Relaxed point defects in Ba2CrO5 (C2/m)

Each is one defect in a periodic cell, named by the atoms that it adds and removes. Nearby atoms may have rearranged, and its site needn't be the most stable one. Unless it was free, the lattice is the bulk crystal's, which may come from another functional.

Zr in place of one Cr atom (Ba16Cr7O40Zr, charge -1, atomic moments summing to 0.9 μB), loosely relaxed in r2SCAN:
64
Lattice="3.3516 5.9466 -6.7471 3.3516 -5.9466 -6.7471 -11.103 0 -6.8034" pbc="T T T"
Ba -5.032 0.001 -18.467
Zr -0.706 -0.002 -17.81
O -2.639 -0.013 -17.557
O -0.07 -0.03 -15.974
O -4.711 -1.684 -15.128
O -4.707 1.686 -15.126
Ba -2.356 -0.016 -14.546
O -0.601 -1.642 -13.5
O -7.702 -1.461 -13.506
O -7.696 1.465 -13.507
O -0.616 1.598 -13.503
Ba 1.227 -0.004 -12.933
Ba -5.847 -3.034 -12.71
Ba -5.849 3.044 -12.714
O -3.512 4.412 -12.178
O -3.51 -4.393 -12.142
O 3.577 -1.626 -11.959
O 3.578 1.624 -11.964
O -3.602 -1.336 -11.85
O -3.614 1.358 -11.832
Ba -8.368 0.002 -11.676
Ba -1.323 3.045 -11.692
Ba -1.33 -3.028 -11.648
O 1.43 3.088 -11.262
O 1.43 -3.086 -11.244
Cr 3.061 -2.961 -11.132
Cr -4.137 0.004 -11.053
Cr 3.061 2.963 -11.142
O -5.786 -0.005 -11.003
O -7.951 -3.04 -10.791
O -7.948 3.021 -10.785
O -0.599 0.002 -10.693
O 3.473 -2.851 -9.555
O 3.465 2.858 -9.562
O -3.6 0.001 -9.51
Cr -7.504 -2.948 -9.224
Cr -7.508 2.943 -9.215
O -5.863 -2.888 -9.139
Cr -0.25 0 -9.098
O -5.866 2.882 -9.121
O 1.384 0.002 -8.92
Ba -3.186 2.99 -8.654
Ba -3.199 -2.985 -8.619
O -8.117 -1.56 -8.563
Ba 4.079 0.001 -8.521
O -8.123 1.563 -8.541
O -0.742 -4.585 -8.437
O -0.844 -1.358 -8.355
O -0.73 4.587 -8.437
O -0.847 1.352 -8.346
Ba -5.853 0.004 -7.583
Ba 1.547 -2.919 -7.506
Ba 1.542 2.914 -7.502
O 3.353 -4.472 -6.796
O -3.806 -1.38 -6.787
O -3.809 1.421 -6.779
O 3.342 4.474 -6.798
Ba -1.927 0.001 -5.825
O 0.373 -1.622 -5.079
O 0.37 1.621 -5.069
O -4.176 0.002 -4.042
O -1.969 0.011 -2.628
Cr -3.612 0.003 -2.507
Ba 0.631 0.001 -1.873

Rb in place of one Ba atom (Ba15Cr8O40Rb, charge -1), loosely relaxed in r2SCAN:
64
Lattice="3.3516 5.9466 -6.7471 3.3516 -5.9466 -6.7471 -11.103 0 -6.8034" pbc="T T T"
Rb -5.178 -0.001 -18.352
O -2.365 0.004 -17.992
Cr -0.737 0.001 -17.896
O -0.317 0.001 -16.312
O -4.7 -1.644 -15.163
O -4.705 1.649 -15.158
Ba -2.364 0.001 -14.371
O -0.537 -1.504 -13.551
O -7.732 -1.468 -13.54
O -7.731 1.466 -13.54
O -0.542 1.508 -13.549
Ba 1.302 0.005 -12.789
Ba -5.96 -3.039 -12.702
Ba -5.961 3.036 -12.701
O 3.498 -1.689 -11.99
O 3.502 1.684 -11.986
O -3.509 -4.591 -11.913
O -3.548 -1.352 -11.928
O -3.545 1.351 -11.926
O -3.515 4.589 -11.913
Ba -1.204 -2.966 -11.716
Ba -8.419 -0.002 -11.727
Ba -1.206 2.972 -11.715
O -5.748 0.002 -11.197
Cr -4.107 0 -11.15
O 1.407 -3.15 -11.137
Cr 3.049 -3.018 -11.126
Cr 3.049 3.016 -11.129
O 1.407 3.145 -11.145
O -7.964 -2.849 -10.708
O -0.669 -0.001 -10.74
O -7.967 2.843 -10.707
O 3.54 -2.881 -9.576
O -3.647 -0.001 -9.579
O 3.537 2.89 -9.578
Cr -7.478 -2.937 -9.155
Cr -0.25 0.002 -9.157
Cr -7.478 2.937 -9.156
O -5.831 -2.976 -9.129
O 1.389 0.002 -9.06
O -5.831 2.971 -9.132
Ba -3.177 -2.963 -8.609
Ba 4.069 -0.002 -8.563
Ba -3.177 2.965 -8.609
O -0.846 -4.595 -8.42
O -0.83 -1.348 -8.392
O -0.829 1.355 -8.395
O -0.848 4.599 -8.419
O -7.996 -1.604 -8.323
O -7.997 1.607 -8.319
Ba -5.67 0 -7.575
Ba 1.554 -3.002 -7.536
Ba 1.555 2.998 -7.536
O 3.4 -4.429 -6.855
O 3.398 4.427 -6.852
O -3.842 -1.504 -6.78
O -3.845 1.507 -6.778
Ba -2.023 0.002 -5.936
O 0.336 -1.585 -5.109
O 0.336 1.581 -5.1
O -4.076 -0.001 -4.015
Cr -3.624 0.001 -2.445
O -1.986 0 -2.374
Ba 0.713 -0.002 -1.824

Rb in place of one Ba atom (Ba15Cr8O40Rb, charge +1), loosely relaxed in r2SCAN:
64
Lattice="3.3516 5.9466 -6.7471 3.3516 -5.9466 -6.7471 -11.103 0 -6.8034" pbc="T T T"
O -2.356 0.001 -18.123
Cr -0.729 -0.002 -17.957
Rb -5.119 -0.002 -17.912
O -0.353 -0.001 -16.369
O -4.722 -1.659 -15.208
O -4.724 1.659 -15.208
Ba -2.349 -0.002 -14.323
O -7.722 -1.648 -13.575
O -7.721 1.646 -13.578
O -0.51 -1.495 -13.525
O -0.513 1.496 -13.524
Ba -5.884 -3.213 -12.808
Ba -5.885 3.212 -12.812
Ba 1.285 -0.001 -12.655
O -3.511 -4.593 -11.979
O -3.659 -1.36 -11.991
O -3.657 1.353 -11.993
O -3.515 4.585 -11.976
O 3.604 -1.703 -11.755
Ba -8.31 0.001 -11.828
Ba -1.236 -2.979 -11.74
O 3.601 1.696 -11.748
Ba -1.236 2.978 -11.734
O 1.424 -3.164 -11.182
Cr -4.157 -0.002 -11.174
O 1.424 3.163 -11.174
O -5.795 -0.001 -11.065
Cr 3.053 -3.081 -11.036
Cr 3.054 3.079 -11.035
O -7.872 -3.003 -10.833
O -7.872 3 -10.832
O -0.728 0.002 -10.655
O -3.578 -0.002 -9.648
O 3.437 -3.149 -9.439
O 3.443 3.155 -9.439
Cr -7.497 -2.95 -9.243
Cr -7.496 2.949 -9.242
O -5.864 -2.911 -9.089
Cr -0.205 0.003 -9.108
O 1.435 0.007 -9.149
O -5.864 2.908 -9.088
Ba -3.164 -2.973 -8.598
Ba -3.164 2.971 -8.593
O -8.135 -1.59 -8.528
Ba 4 -0.005 -8.541
O -8.136 1.59 -8.527
O -0.845 -4.597 -8.327
O -0.726 -1.357 -8.309
O -0.729 1.361 -8.306
O -0.848 4.599 -8.329
Ba -5.67 -0.002 -7.707
Ba 1.474 -3.167 -7.427
Ba 1.474 3.165 -7.435
O 3.362 -5.189 -6.813
O -3.88 -1.504 -6.807
O -3.885 1.499 -6.807
O 3.359 5.186 -6.815
Ba -2.074 0.001 -5.984
O 0.355 -1.552 -5.057
O 0.353 1.544 -5.048
O -4.095 0.002 -3.935
Cr -3.645 0.001 -2.371
O -2.001 -0.001 -2.283
Ba 0.716 0.002 -2.339

Rb in place of one Ba atom (Ba15Cr8O40Rb, atomic moments summing to 0.9 μB), loosely relaxed in r2SCAN:
64
Lattice="3.3516 5.9466 -6.7471 3.3516 -5.9466 -6.7471 -11.103 0 -6.8034" pbc="T T T"
Rb -5.188 0 -18.186
O -2.364 0.003 -18.003
Cr -0.733 0 -17.899
O -0.319 0.001 -16.316
O -4.702 -1.647 -15.188
O -4.706 1.65 -15.185
Ba -2.361 0.001 -14.365
O -7.715 -1.556 -13.56
O -7.713 1.553 -13.563
O -0.533 -1.502 -13.543
O -0.537 1.505 -13.541
Ba 1.309 0.003 -12.783
Ba -5.915 -3.092 -12.688
Ba -5.915 3.089 -12.69
O -3.512 -4.589 -11.916
O 3.522 -1.695 -11.946
O -3.574 -1.356 -11.939
O -3.57 1.353 -11.941
O 3.525 1.691 -11.94
O -3.516 4.587 -11.915
Ba -8.389 0 -11.782
Ba -1.205 -2.966 -11.712
Ba -1.204 2.971 -11.711
O -5.764 0.002 -11.194
Cr -4.124 0 -11.16
O 1.421 -3.166 -11.128
Cr 3.06 -3.034 -11.104
Cr 3.061 3.033 -11.104
O 1.422 3.161 -11.127
O -7.971 -2.872 -10.748
O -0.638 -0.001 -10.703
O -7.969 2.869 -10.748
O -3.646 0.001 -9.597
O 3.534 -2.944 -9.542
O 3.535 2.952 -9.541
Cr -7.495 -2.934 -9.189
O -5.851 -2.947 -9.156
Cr -7.495 2.934 -9.188
O -5.85 2.943 -9.155
Cr -0.228 0.002 -9.12
O 1.409 0.002 -9.009
Ba -3.181 -2.964 -8.605
Ba 4.066 -0.003 -8.557
Ba -3.18 2.965 -8.605
O -0.834 -4.594 -8.41
O -8.043 -1.603 -8.365
O -0.808 -1.353 -8.36
O -0.807 1.359 -8.363
O -8.045 1.605 -8.364
O -0.836 4.6 -8.408
Ba -5.679 0.001 -7.588
Ba 1.504 -3.041 -7.533
Ba 1.504 3.039 -7.536
O 3.386 -4.635 -6.846
O -3.854 -1.503 -6.781
O -3.858 1.506 -6.78
O 3.385 4.633 -6.845
Ba -2.039 0.002 -5.936
O 0.348 -1.573 -5.094
O 0.348 1.569 -5.088
O -4.084 -0.001 -4.003
Cr -3.619 0.002 -2.44
O -1.978 0.001 -2.381
Ba 0.741 -0.001 -2.041

Cs in place of one Ba atom (Ba15Cr8CsO40, charge -1), loosely relaxed in r2SCAN:
64
Lattice="3.3516 5.9466 -6.7471 3.3516 -5.9466 -6.7471 -11.103 0 -6.8034" pbc="T T T"
Cs -5.231 -0.002 -18.319
O -2.336 0.007 -18.012
Cr -0.709 0 -17.901
O -0.305 0.002 -16.314
O -4.691 -1.664 -15.139
O -4.697 1.667 -15.136
Ba -2.362 0.001 -14.379
O -0.544 -1.512 -13.567
O -0.548 1.518 -13.566
O -7.737 -1.473 -13.495
O -7.737 1.468 -13.497
Ba 1.294 0.002 -12.848
Ba -5.964 -3.057 -12.697
Ba -5.967 3.051 -12.696
O 3.403 -1.742 -12.077
O 3.409 1.737 -12.073
O -3.483 -4.59 -11.915
O -3.547 -1.353 -11.934
O -3.543 1.351 -11.936
O -3.491 4.586 -11.914
Ba -1.198 -2.967 -11.719
Ba -8.415 -0.002 -11.669
Ba -1.201 2.973 -11.716
O -5.739 0.002 -11.19
Cr -4.098 0 -11.154
O 1.394 -3.248 -11.085
Cr 3.029 -3.038 -11.132
Cr 3.03 3.037 -11.136
O 1.395 3.241 -11.098
O -7.952 -2.823 -10.686
O -0.64 -0.002 -10.748
O -7.954 2.824 -10.687
O 3.556 -2.813 -9.603
O -3.627 0.001 -9.587
O 3.552 2.824 -9.604
Cr -0.24 0.001 -9.161
Cr -7.475 -2.914 -9.131
O -5.828 -2.942 -9.1
Cr -7.475 2.915 -9.133
O -5.828 2.94 -9.105
O 1.398 0.004 -9.037
Ba -3.168 -2.954 -8.63
Ba -3.169 2.956 -8.626
Ba 4.074 -0.003 -8.506
O -0.845 -4.597 -8.442
O -0.823 -1.35 -8.402
O -0.823 1.355 -8.405
O -0.846 4.599 -8.443
O -8.003 -1.586 -8.297
O -8.006 1.588 -8.299
Ba 1.555 -2.981 -7.559
Ba -5.653 0.005 -7.58
Ba 1.554 2.977 -7.555
O 3.392 -4.428 -6.882
O 3.39 4.424 -6.88
O -3.832 -1.508 -6.788
O -3.832 1.512 -6.785
Ba -2.026 0.002 -5.921
O 0.343 -1.559 -5.076
O 0.343 1.555 -5.065
O -4.087 -0.001 -4.036
Cr -3.623 0.001 -2.47
O -1.985 0 -2.403
Ba 0.713 -0.003 -1.848

Cs in place of one Ba atom (Ba15Cr8CsO40, charge +1), loosely relaxed in r2SCAN:
64
Lattice="3.3516 5.9466 -6.7471 3.3516 -5.9466 -6.7471 -11.103 0 -6.8034" pbc="T T T"
O -2.328 0.001 -18.192
Cr -0.705 -0.003 -17.981
Cs -5.179 -0.002 -17.917
O -0.371 -0.001 -16.384
O -4.712 -1.699 -15.157
O -4.714 1.7 -15.156
Ba -2.349 -0.001 -14.311
O -7.737 -1.672 -13.529
O -0.512 -1.504 -13.538
O -0.514 1.501 -13.536
O -7.737 1.67 -13.533
Ba -5.885 -3.234 -12.805
Ba -5.887 3.232 -12.812
Ba 1.283 -0.001 -12.696
O -3.482 -4.589 -11.988
O -3.655 -1.36 -11.984
O -3.652 1.352 -11.984
O -3.488 4.579 -11.986
O 3.523 -1.745 -11.855
Ba -8.29 0.001 -11.79
O 3.518 1.74 -11.847
Ba -1.232 -2.977 -11.734
Ba -1.23 2.977 -11.733
Cr -4.144 -0.004 -11.162
O 1.403 -3.237 -11.136
Cr 3.033 -3.097 -11.05
O 1.404 3.24 -11.124
O -5.781 -0.003 -11.032
Cr 3.034 3.097 -11.047
O -7.85 -2.979 -10.793
O -7.848 2.974 -10.792
O -0.703 0.002 -10.661
O -3.548 -0.003 -9.642
O 3.464 -3.087 -9.463
O 3.473 3.095 -9.462
Cr -7.491 -2.912 -9.2
Cr -7.491 2.91 -9.199
Cr -0.192 0.004 -9.111
O 1.45 0.011 -9.137
O -5.861 -2.856 -9.035
O -5.862 2.851 -9.031
Ba -3.156 -2.968 -8.613
Ba -3.156 2.965 -8.615
O -8.147 -1.55 -8.508
O -8.149 1.551 -8.506
Ba 3.992 -0.004 -8.442
O -0.854 4.599 -8.352
O -0.851 -4.597 -8.349
O -0.713 -1.357 -8.315
O -0.72 1.362 -8.313
Ba -5.656 -0.003 -7.71
Ba 1.461 -3.148 -7.474
Ba 1.463 3.145 -7.489
O 3.357 -5.189 -6.866
O 3.356 5.187 -6.867
O -3.861 -1.506 -6.808
O -3.866 1.504 -6.808
Ba -2.069 0 -5.971
O 0.35 -1.523 -5.033
O 0.348 1.515 -5.024
O -4.113 0.002 -3.955
Cr -3.653 0.001 -2.394
Ba 0.704 0.002 -2.379
O -2.008 -0.001 -2.322

Cs in place of one Ba atom (Ba15Cr8CsO40, atomic moments summing to 0.9 μB), loosely relaxed in r2SCAN:
64
Lattice="3.3516 5.9466 -6.7471 3.3516 -5.9466 -6.7471 -11.103 0 -6.8034" pbc="T T T"
Cs -5.235 0.004 -18.191
O -2.335 0.008 -18.031
Cr -0.705 0.003 -17.905
O -0.312 0 -16.317
O -4.675 -1.661 -15.165
O -4.687 1.674 -15.159
Ba -2.362 0.007 -14.365
O -0.534 -1.505 -13.567
O -0.534 1.517 -13.568
O -7.714 -1.581 -13.518
O -7.715 1.579 -13.519
Ba 1.31 0.007 -12.844
Ba -5.9 -3.13 -12.699
Ba -5.904 3.136 -12.702
O 3.448 -1.758 -12.058
O -3.576 -1.355 -11.951
O -3.575 1.353 -11.954
O 3.45 1.754 -12.049
O -3.482 -4.586 -11.918
O -3.492 4.587 -11.916
Ba -8.362 0.002 -11.757
Ba -1.197 -2.955 -11.721
Ba -1.197 2.967 -11.722
O -5.761 -0.002 -11.169
Cr -4.12 0.001 -11.168
O 1.409 -3.211 -11.062
Cr 3.045 -3.043 -11.108
Cr 3.047 3.047 -11.111
O 1.412 3.215 -11.066
O -7.946 -2.874 -10.739
O -0.589 0.011 -10.712
O -7.955 2.873 -10.738
O 3.564 -2.829 -9.571
O -3.622 0.006 -9.611
O 3.566 2.851 -9.571
Cr -7.481 -2.916 -9.175
Cr -7.482 2.921 -9.177
O -5.837 2.916 -9.154
O -5.836 -2.927 -9.145
Cr -0.203 0.012 -9.123
O 1.433 0.004 -8.985
Ba -3.17 -2.947 -8.632
Ba -3.173 2.958 -8.631
O -0.827 -4.588 -8.453
Ba 4.083 0 -8.473
O -0.829 4.602 -8.452
O -8.037 -1.573 -8.379
O -0.797 -1.343 -8.374
O -0.791 1.368 -8.375
O -8.042 1.586 -8.369
Ba 1.502 -3.023 -7.581
Ba -5.657 0.004 -7.597
Ba 1.506 3.035 -7.581
O 3.381 -4.64 -6.902
O 3.384 4.654 -6.902
O -3.837 -1.504 -6.792
O -3.84 1.514 -6.789
Ba -2.029 0.006 -5.934
O 0.349 -1.532 -5.03
O 0.346 1.53 -5.015
O -4.097 0.003 -4.042
Cr -3.618 0.005 -2.484
O -1.976 0.005 -2.441
Ba 0.734 0.003 -2.088

C in place of one O atom (Ba16CCr8O39), loosely relaxed in r2SCAN:
64
Lattice="3.3516 5.9466 -6.7471 3.3516 -5.9466 -6.7471 -11.103 0 -6.8034" pbc="T T T"
Ba -5.161 -0.009 -18.585
O -2.481 0.262 -18.179
Cr -0.849 0.089 -17.943
O -0.542 -0.127 -16.35
Cr -3.924 -2.618 -16.038
O -4.691 1.639 -15.114
O -4.652 -1.831 -14.761
Ba -2.41 0.017 -14.2
C -6.924 -4.624 -13.93
O -0.615 1.562 -13.555
O -7.655 -1.725 -13.464
O -0.519 -1.459 -13.472
O -7.621 1.434 -13.492
Ba -5.885 3.155 -12.883
Ba 1.293 0.112 -12.812
Ba -5.61 -2.686 -12.208
O 3.756 1.591 -12.221
O -3.655 4.743 -12.089
O -3.676 1.477 -11.897
O 3.663 -1.697 -11.824
O -3.47 -4.453 -11.746
O -3.38 -1.221 -11.702
Ba -8.313 -0.077 -11.748
Ba -1.266 3.059 -11.75
Ba -1.106 -2.925 -11.602
O 1.44 2.859 -11.621
Cr 3.06 2.832 -11.34
Cr 3.148 -3.039 -10.978
O -5.713 -0.145 -11.032
Cr -4.071 0.131 -11.005
O -8.047 -3.263 -10.871
O 1.499 -3.061 -10.922
O -7.801 3.542 -10.839
O -0.508 0.101 -10.687
O 3.29 2.685 -9.699
O -3.575 0.256 -9.459
O 3.658 -2.986 -9.419
Cr -7.56 -3.029 -9.315
O -5.909 -2.908 -9.347
Cr -0.213 0.004 -9.082
O -5.838 2.56 -9.079
O 1.422 -0.107 -8.809
O -8.202 -1.605 -8.706
Ba -3.293 -2.944 -8.644
O -1.035 -4.539 -8.538
Ba 4.156 -0.159 -8.465
Ba -3.194 3.024 -8.548
O -0.89 -1.38 -8.437
O -0.799 1.343 -8.281
O -0.702 4.66 -8.259
Ba 1.427 -2.885 -7.763
Ba -5.736 0.138 -7.588
O -9.205 1.209 -7.647
Ba 1.465 2.781 -7.402
O 3.253 4.648 -7.005
O -3.996 -1.443 -6.858
O -3.85 1.551 -6.704
Ba -2.089 -0.044 -6.059
O 0.339 -1.652 -5.113
O 0.378 1.521 -4.978
O -3.951 -0.163 -3.971
Ba 0.379 -0.589 -2.52
Cr -3.615 0.059 -2.383
O -1.991 0.351 -2.2

C in place of one O atom (Ba16CCr8O39, charge +2), loosely relaxed in r2SCAN:
64
Lattice="3.3516 5.9466 -6.7471 3.3516 -5.9466 -6.7471 -11.103 0 -6.8034" pbc="T T T"
O -2.445 0.086 -18.457
Cr -0.828 0.022 -18.054
Ba -4.897 0.031 -17.605
O -0.656 0.047 -16.429
O -4.772 -1.636 -15.291
O -4.773 1.589 -15.296
Ba -2.37 0.022 -14.184
O -7.734 1.532 -13.553
O -7.74 5.199 -13.557
O -7.746 -1.723 -13.55
O -0.543 -1.473 -13.487
O -0.525 1.508 -13.494
Ba -5.735 -3.127 -12.953
Ba -5.732 2.899 -12.871
Ba 1.298 0.016 -12.639
O -3.469 -4.595 -12.008
O -3.551 4.586 -11.972
O -3.744 -1.349 -11.925
O -3.531 1.361 -11.934
Ba -8.214 -0.115 -11.768
Ba -1.166 -3.006 -11.69
Ba -1.164 3.041 -11.706
O 1.555 -2.772 -11.536
O 3.976 -1.615 -11.52
O 3.971 1.603 -11.473
O 1.551 2.768 -11.452
Cr -4.124 0.046 -11.105
Cr 3.105 -2.949 -11.047
O -5.755 0.229 -11.007
Cr 3.113 2.955 -10.999
O -7.528 -3.141 -10.9
O -7.648 3.237 -10.934
O -0.801 -0.001 -10.709
O -3.548 -0.007 -9.589
O 3.135 -3.137 -9.406
O 3.223 3.252 -9.378
Cr -7.504 -2.959 -9.258
Cr -7.514 2.948 -9.314
Cr -0.266 0.064 -9.177
O 1.363 0.293 -9.22
O -5.946 2.765 -8.879
O -5.956 -2.78 -8.762
O -8.381 -1.63 -8.779
O -8.367 1.596 -8.825
Ba -3.227 -3.012 -8.607
Ba -3.235 3.043 -8.598
Ba 3.826 -0.126 -8.538
O -0.638 -1.34 -8.369
O -0.9 1.366 -8.359
O -0.924 -4.596 -8.3
O -0.836 4.586 -8.321
Ba -5.69 0.015 -7.683
Ba 1.336 2.869 -7.442
Ba 1.342 -3.127 -7.346
C 3.351 -5.5 -6.755
O -3.86 -1.475 -6.821
O -3.886 1.512 -6.81
Ba -2.04 0.022 -6.112
O 0.378 -1.632 -5.02
O 0.376 1.602 -5.014
O -3.748 0.034 -3.873
Ba 0.5 0.03 -2.71
Cr -3.565 0.019 -2.25
O -1.947 0.093 -1.857

C in place of one O atom (Ba16CCr8O39, charge +4), loosely relaxed in r2SCAN:
64
Lattice="3.3516 5.9466 -6.7471 3.3516 -5.9466 -6.7471 -11.103 0 -6.8034" pbc="T T T"
Ba -4.597 0.183 -17.694
O -1.885 -0.013 -16.997
O -4.554 -1.474 -15.397
O -4.688 1.704 -15.377
Ba -2.171 0.119 -14.21
C 5.137 0.196 -13.72
O -0.403 -1.472 -13.594
O -7.748 -1.75 -13.511
O -0.258 1.509 -13.399
Ba -5.513 -2.723 -12.992
Ba -5.711 2.674 -12.984
O -5.965 -5.66 -12.798
Ba 1.437 -0.126 -12.594
O -3.833 4.66 -12.183
O -3.646 -4.569 -11.964
O -3.391 -1.266 -12.029
O -3.374 1.441 -11.881
Ba -1.154 -2.961 -11.754
Ba -8.228 -0.1 -11.724
Ba -0.997 2.994 -11.61
O -5.623 0.075 -11.512
O 1.581 -3.014 -11.429
O 3.829 -1.6 -11.256
Cr -4 0.052 -11.227
O 4.078 1.742 -11.143
O -7.52 3.346 -11.042
O -7.19 -3.122 -10.893
Cr 3.122 -3.04 -10.874
O -0.689 -0.208 -10.691
O 1.643 2.756 -10.631
Cr 3.253 3.064 -10.586
O -3.701 -0.044 -9.635
Cr -7.364 3.091 -9.428
Cr -7.277 -2.902 -9.267
O 3.128 -3.245 -9.234
Cr -0.329 -0.096 -9.113
O -5.812 2.816 -9.062
O 3.632 3.398 -9.02
O -8.058 -1.495 -8.884
O 1.305 -0.067 -8.918
O -8.229 1.791 -8.885
Ba -3.175 2.938 -8.653
O -5.784 -2.818 -8.622
Ba 3.881 -0.244 -8.618
Ba -3.102 -2.943 -8.515
O -0.919 1.299 -8.446
O -0.777 4.528 -8.385
O -0.891 -1.395 -8.253
O -0.801 -4.69 -8.206
Ba -5.604 -0.049 -7.612
Ba 1.326 2.6 -7.631
Ba 1.19 -2.811 -7.258
O 3.346 1.407 -6.817
O -3.857 1.508 -6.814
O -3.743 -1.468 -6.68
O 2.235 5.112 -6.653
Ba -1.999 0.122 -5.938
Cr -7.986 0.079 -5.027
O 0.294 -1.558 -4.767
O 0.549 1.605 -4.814
O -4.012 0.072 -3.882
Cr -3.584 -0.024 -2.322
O -1.903 -0.01 -2.181
Ba 0.81 0.141 -2.136

C in place of one O atom (Ba16CCr8O39, charge +1, atomic moments summing to 0.9 μB), loosely relaxed in r2SCAN:
64
Lattice="3.3516 5.9466 -6.7471 3.3516 -5.9466 -6.7471 -11.103 0 -6.8034" pbc="T T T"
Ba -5.2 -0.035 -18.569
O -2.489 0.27 -18.21
Cr -0.865 0.101 -17.956
O -0.58 -0.101 -16.364
Cr -3.944 -2.618 -16.039
O -4.695 1.667 -15.109
O -4.654 -1.813 -14.763
Ba -2.41 0.02 -14.192
C -6.883 -4.678 -13.957
O -0.608 1.556 -13.563
O -0.528 -1.46 -13.474
O -7.632 1.435 -13.485
O -7.659 -1.707 -13.447
Ba 1.303 0.108 -12.797
Ba -5.918 3.163 -12.847
O 3.792 1.564 -12.278
Ba -5.625 -2.652 -12.237
O -3.655 4.751 -12.07
O -3.667 1.485 -11.862
O -3.491 -4.456 -11.769
O 3.658 -1.719 -11.783
O -3.386 -1.209 -11.702
Ba -8.337 -0.061 -11.729
Ba -1.239 3.053 -11.741
Ba -1.106 -2.932 -11.61
O 1.431 2.83 -11.611
Cr 3.071 2.787 -11.363
Cr 3.14 -3.053 -10.951
O -5.705 -0.132 -11.027
Cr -4.069 0.134 -10.999
O -8.032 -3.237 -10.855
O 1.5 -3.053 -10.898
O -7.845 3.528 -10.845
O -0.522 0.106 -10.689
O 3.289 2.652 -9.696
O -3.573 0.253 -9.458
O 3.658 -3.012 -9.403
Cr -7.562 -3.009 -9.302
O -5.919 -2.903 -9.333
Cr -0.215 0.011 -9.093
O -5.851 2.557 -9.133
O 1.414 -0.085 -8.83
O -8.186 -1.585 -8.706
Ba -3.288 -2.948 -8.649
Ba -3.203 3.031 -8.554
O -1.027 -4.542 -8.538
Ba 4.167 -0.139 -8.467
O -0.884 -1.367 -8.445
O -0.797 1.349 -8.303
O -0.681 4.673 -8.273
Ba 1.416 -2.866 -7.696
Ba -5.721 0.135 -7.591
O -9.175 1.165 -7.649
Ba 1.479 2.785 -7.401
O 3.265 4.676 -7.005
O -3.986 -1.448 -6.866
O -3.845 1.55 -6.709
Ba -2.073 -0.061 -6.072
O 0.348 -1.671 -5.143
O 0.333 1.511 -4.963
O -3.908 -0.146 -3.958
Ba 0.375 -0.666 -2.561
Cr -3.59 0.078 -2.373
O -1.979 0.383 -2.173

C in place of one O atom (Ba16CCr8O39, charge +3, atomic moments summing to 0.9 μB), loosely relaxed in r2SCAN:
64
Lattice="3.3516 5.9466 -6.7471 3.3516 -5.9466 -6.7471 -11.103 0 -6.8034" pbc="T T T"
Ba -4.72 0.098 -17.891
O -1.99 -0.063 -16.971
O -4.658 -1.49 -15.405
O -4.67 1.635 -15.388
Ba -2.209 0.114 -14.207
C 5.236 0.029 -13.873
O -0.417 -1.456 -13.585
O -7.729 -1.719 -13.537
O -0.335 1.534 -13.367
Ba -5.772 2.803 -13.079
Ba -5.528 -2.731 -12.947
Ba 1.417 -0.068 -12.58
O -3.407 -1.252 -12.026
O -3.728 4.678 -12.037
O -3.457 1.459 -11.924
O -3.653 -4.532 -11.751
Ba -8.254 -0.06 -11.759
Cr -4.605 -5.871 -11.681
Ba -1.131 -2.965 -11.737
Ba -1.074 3.062 -11.613
O 1.626 -2.942 -11.539
O -5.661 0.032 -11.487
O 3.911 1.73 -11.267
O 3.91 -1.62 -11.22
Cr -4.035 0.066 -11.235
O -7.448 3.271 -11
O -7.337 -3.15 -10.947
Cr 3.134 -3.044 -10.91
O -0.771 -0.191 -10.7
O 1.561 2.904 -10.655
Cr 3.192 3.076 -10.633
O -3.715 0.007 -9.644
Cr -7.384 3.084 -9.371
O 3.059 -3.32 -9.284
Cr -7.291 -2.979 -9.313
Cr -0.306 -0.049 -9.154
O 1.331 0.076 -9.099
O 3.649 3.296 -9.074
Cr -0.255 5.927 -8.981
O -5.854 2.878 -8.885
O -5.748 -2.91 -8.794
O -8.044 -1.586 -8.808
O -8.231 1.761 -8.842
Ba -3.209 2.963 -8.658
Ba 3.882 -0.216 -8.642
Ba -3.033 -2.984 -8.496
O -0.921 1.321 -8.45
O -0.911 4.507 -8.439
O -0.773 -1.366 -8.257
O -0.82 -4.648 -8.058
Ba -5.616 -0.054 -7.634
Ba 1.325 2.722 -7.63
Ba 1.207 -2.962 -7.178
O 3.337 1.436 -6.828
O -3.895 1.508 -6.829
O -3.759 -1.457 -6.715
O 2.62 5.024 -6.737
O -9.183 0.257 -6.072
Ba -1.992 0.138 -6.008
O 0.548 1.608 -4.875
O 0.307 -1.526 -4.754
O -3.659 0.342 -3.832
Ba 0.866 0.066 -2.142
O -1.846 -0.19 -1.687
